Relaxed structures: I4/mcm Hf2Si(001) on I4/mcm Zr2Si(001)

1 cell of Hf2Si(001) on 1 of Zr2Si(001), with [010] along [100]; the film is strained by +1.2% and +1.2% in the plane and −0.5% along its normal. The learned potential PET-MAD placed the film on the substrate, for up to three pairs of terminations. DFT then relaxed up to 6 Å on each side of the interface, with the rest of the substrate held and the rest of the film rigid, and the same atoms of each slab alone.

The interface (20 Hf, 20 Si and 20 Zr atoms), relaxed in r2SCAN+rVV10:
60
Lattice="6.6193 0 0 0 6.6193 0 0 0 38.4" pbc="T T F"
Zr 2.263 1.046 6.995
Zr 5.577 2.27 6.995
Zr 1.043 4.351 6.993
Zr 4.349 5.579 6.996
Si 0.001 0 8.216
Si 3.309 3.311 8.215
Zr 4.365 1.058 9.497
Zr 1.056 2.255 9.498
Zr 5.564 4.367 9.5
Zr 2.255 5.563 9.499
Si 0.001 0 10.841
Si 3.311 3.309 10.84
Zr 2.268 1.041 12.172
Zr 5.578 2.268 12.172
Zr 1.041 4.351 12.172
Zr 4.351 5.578 12.172
Si 0 0 13.493
Si 3.31 3.31 13.493
Zr 4.351 1.041 14.795
Zr 1.041 2.268 14.795
Zr 5.578 4.351 14.795
Zr 2.268 5.577 14.796
Si 0 -0.001 16.117
Si 3.309 3.309 16.117
Zr 2.271 1.036 17.442
Zr 5.581 2.271 17.442
Zr 1.037 4.346 17.442
Zr 4.347 5.58 17.442
Si 3.309 3.308 18.746
Si 6.618 6.618 18.746
Hf 4.35 1.039 20.044
Hf 1.04 2.268 20.044
Hf 5.578 4.349 20.044
Hf 2.268 5.577 20.044
Si 3.308 3.308 21.309
Si 6.618 6.618 21.309
Hf 2.272 1.035 22.594
Hf 5.582 2.272 22.594
Hf 1.035 4.344 22.594
Hf 4.345 5.581 22.594
Si 3.308 3.309 23.884
Si 6.617 6.617 23.886
Hf 4.342 1.038 25.148
Hf 1.036 2.271 25.146
Hf 2.275 5.584 25.148
Hf 5.584 4.339 25.15
Si 6.618 -0.001 26.43
Si 3.307 3.308 26.431
Hf 2.277 1.028 27.73
Hf 5.586 2.278 27.727
Hf 1.027 4.34 27.73
Hf 4.338 5.587 27.727
Si 6.615 0 28.988
Si 3.309 3.308 28.988
Hf 4.418 1.111 30.296
Hf 1.106 2.201 30.293
Hf 5.508 4.418 30.293
Hf 2.197 5.51 30.289
Si 0 0.001 31.419
Si 3.307 3.312 31.418

The strained slab of I4/mcm Hf2Si(001) alone (20 Hf and 10 Si atoms), relaxed in r2SCAN+rVV10:
30
Lattice="6.6193 0 0 0 6.6193 0 0 0 25.6" pbc="T T F"
Hf 4.356 1.044 7.148
Hf 1.044 2.257 7.149
Hf 5.568 4.352 7.15
Hf 2.261 5.568 7.15
Si 3.307 3.305 8.277
Si 6.617 6.614 8.277
Hf 2.269 1.033 9.596
Hf 5.579 2.267 9.597
Hf 1.035 4.343 9.596
Hf 4.345 5.577 9.597
Si 3.307 3.306 10.915
Si 6.615 6.614 10.916
Hf 4.34 1.035 12.187
Hf 1.034 2.268 12.185
Hf 5.582 4.336 12.19
Hf 2.273 5.581 12.187
Si 3.305 3.305 13.471
Si 6.616 6.616 13.469
Hf 2.275 1.025 14.769
Hf 5.584 2.276 14.766
Hf 1.025 4.337 14.77
Hf 4.337 5.584 14.766
Si 3.307 3.305 16.027
Si 6.613 6.617 16.027
Hf 4.416 1.108 17.335
Hf 1.105 2.198 17.333
Hf 5.506 4.415 17.332
Hf 2.195 5.507 17.328
Si 3.306 3.309 18.458
Si 6.617 6.617 18.458

The interface (20 Hf, 20 Si and 20 Zr atoms), relaxed in r2SCAN+rVV10:
60
Lattice="6.6193 0 0 0 6.6193 0 0 0 40.32" pbc="T T F"
Si 0 0.004 7.355
Zr 4.394 1.067 8.523
Zr 1.058 2.231 8.526
Zr 5.552 4.393 8.521
Zr 2.228 5.558 8.525
Si 6.618 0.002 9.807
Si 3.31 3.311 9.762
Zr 2.264 1.048 11.077
Zr 5.574 2.265 11.078
Zr 1.048 4.356 11.074
Zr 4.354 5.575 11.077
Si 0 -0.001 12.442
Si 3.311 3.31 12.399
Zr 4.351 1.041 13.738
Zr 1.041 2.268 13.738
Zr 5.578 4.351 13.738
Zr 2.268 5.578 13.738
Si 3.309 3.309 15.044
Si 0 0 15.053
Zr 2.267 1.042 16.361
Zr 5.576 2.267 16.361
Zr 1.042 4.351 16.361
Zr 4.351 5.576 16.361
Si 6.619 -0.001 17.682
Si 3.309 3.309 17.681
Zr 4.346 1.037 19.007
Zr 1.036 2.271 19.007
Zr 5.581 4.346 19.007
Zr 2.271 5.581 19.007
Si 6.618 -0.001 20.309
Si 3.308 3.309 20.307
Hf 2.268 1.04 21.603
Hf 5.578 2.268 21.603
Hf 1.039 4.349 21.602
Hf 4.349 5.578 21.603
Si 6.618 -0.001 22.876
Si 3.308 3.309 22.873
Hf 4.346 1.036 24.164
Hf 1.036 2.271 24.164
Hf 5.581 4.346 24.164
Hf 2.271 5.582 24.163
Si 6.618 0.001 25.446
Si 3.307 3.308 25.435
Hf 2.274 1.03 26.709
Hf 5.584 2.275 26.706
Hf 1.032 4.348 26.706
Hf 4.345 5.581 26.705
Si 6.618 0 28.009
Si 3.31 3.308 27.969
Hf 4.346 1.028 29.299
Hf 1.027 2.27 29.296
Hf 5.59 4.347 29.297
Hf 2.27 5.592 29.294
Si 3.306 3.31 30.516
Si 0.001 0 30.62
Hf 2.25 1.121 31.77
Hf 5.493 2.252 31.768
Hf 1.116 4.369 31.767
Hf 4.368 5.498 31.768
Si 3.308 3.315 32.977

The strained slab of I4/mcm Hf2Si(001) alone (20 Hf and 10 Si atoms), relaxed in r2SCAN+rVV10:
30
Lattice="6.6193 0 0 0 6.6193 0 0 0 25.6" pbc="T T F"
Si 3.306 3.308 6.536
Hf 2.252 1.082 7.744
Hf 5.532 2.254 7.744
Hf 1.081 4.363 7.744
Hf 4.36 5.533 7.744
Si 6.616 6.618 8.875
Si 3.306 3.308 8.961
Hf 4.347 1.035 10.206
Hf 1.033 2.267 10.205
Hf 5.58 4.348 10.205
Hf 2.266 5.581 10.205
Si 6.616 0 11.524
Si 3.305 3.307 11.54
Hf 2.272 1.029 12.801
Hf 5.582 2.275 12.798
Hf 1.03 4.348 12.798
Hf 4.343 5.58 12.796
Si 3.308 3.307 14.06
Si 6.616 6.618 14.101
Hf 4.344 1.027 15.391
Hf 1.025 2.269 15.387
Hf 5.588 4.346 15.389
Hf 2.268 5.591 15.386
Si 3.304 3.309 16.607
Si 6.618 6.619 16.712
Hf 2.248 1.12 17.862
Hf 5.491 2.252 17.859
Hf 1.114 4.368 17.859
Hf 4.366 5.497 17.859
Si 3.306 3.314 19.069

The interface (20 Hf, 20 Si and 20 Zr atoms), relaxed in r2SCAN+rVV10:
60
Lattice="6.6193 0 0 0 6.6193 0 0 0 38.4" pbc="T T F"
Si 0 0.002 7.01
Si 3.307 3.312 7.008
Zr 4.406 1.096 8.107
Zr 1.095 2.215 8.107
Zr 5.521 4.407 8.107
Zr 2.215 5.524 8.111
Si 6.618 0.002 9.455
Si 3.31 3.31 9.456
Zr 2.269 1.04 10.738
Zr 5.581 2.27 10.737
Zr 1.04 4.349 10.735
Zr 4.348 5.581 10.737
Si 0 0 12.077
Si 3.31 3.31 12.077
Zr 4.351 1.041 13.398
Zr 1.041 2.268 13.398
Zr 5.578 4.351 13.398
Zr 2.268 5.578 13.398
Si 0 0 14.698
Si 3.309 3.309 14.698
Zr 2.267 1.042 16.025
Zr 5.577 2.267 16.025
Zr 1.042 4.352 16.025
Zr 4.352 5.576 16.025
Si 3.309 3.309 17.345
Si 0 6.619 17.345
Zr 4.347 1.037 18.665
Zr 1.037 2.271 18.665
Zr 5.581 4.346 18.666
Zr 2.271 5.581 18.666
Si 3.309 3.308 19.969
Si -0.001 6.619 19.969
Hf 2.268 1.04 21.265
Hf 5.578 2.268 21.265
Hf 1.04 4.349 21.265
Hf 4.35 5.577 21.264
Si 3.309 3.308 22.536
Si 6.618 6.618 22.536
Hf 4.346 1.036 23.824
Hf 1.037 2.271 23.824
Hf 5.581 4.346 23.823
Hf 2.271 5.58 23.824
Si 6.618 0 25.101
Si 3.308 3.308 25.102
Hf 2.274 1.03 26.369
Hf 5.584 2.275 26.366
Hf 1.032 4.348 26.366
Hf 4.346 5.581 26.365
Si 6.619 -0.001 27.66
Si 3.31 3.308 27.659
Hf 4.345 1.038 28.964
Hf 1.038 2.27 28.962
Hf 5.579 4.348 28.964
Hf 2.27 5.581 28.962
Si 0 -0.001 30.219
Si 3.307 3.309 30.218
Hf 2.237 1.069 31.405
Hf 5.55 2.247 31.402
Hf 1.068 4.378 31.408
Hf 4.377 5.547 31.405

The strained slab of I4/mcm Hf2Si(001) alone (20 Hf and 10 Si atoms), relaxed in r2SCAN+rVV10:
30
Lattice="6.6193 0 0 0 6.6193 0 0 0 25.6" pbc="T T F"
Si 3.307 3.307 7.162
Si 6.617 6.617 7.162
Hf 2.21 1.095 8.307
Hf 5.519 2.209 8.307
Hf 1.095 4.405 8.308
Hf 4.406 5.519 8.307
Si 3.308 3.307 9.577
Si 6.617 6.617 9.577
Hf 4.341 1.031 10.836
Hf 1.032 2.273 10.835
Hf 5.583 4.341 10.835
Hf 2.274 5.583 10.835
Si 3.306 3.306 12.162
Si 6.617 6.618 12.16
Hf 2.273 1.028 13.411
Hf 5.583 2.273 13.408
Hf 1.031 4.346 13.408
Hf 4.344 5.58 13.407
Si 3.309 3.307 14.701
Si 6.617 6.617 14.702
Hf 4.344 1.036 16.006
Hf 1.037 2.268 16.004
Hf 5.578 4.346 16.006
Hf 2.268 5.58 16.004
Si 3.306 3.307 17.26
Si 6.618 6.617 17.261
Hf 2.236 1.068 18.447
Hf 5.549 2.245 18.444
Hf 1.067 4.376 18.45
Hf 4.376 5.546 18.448
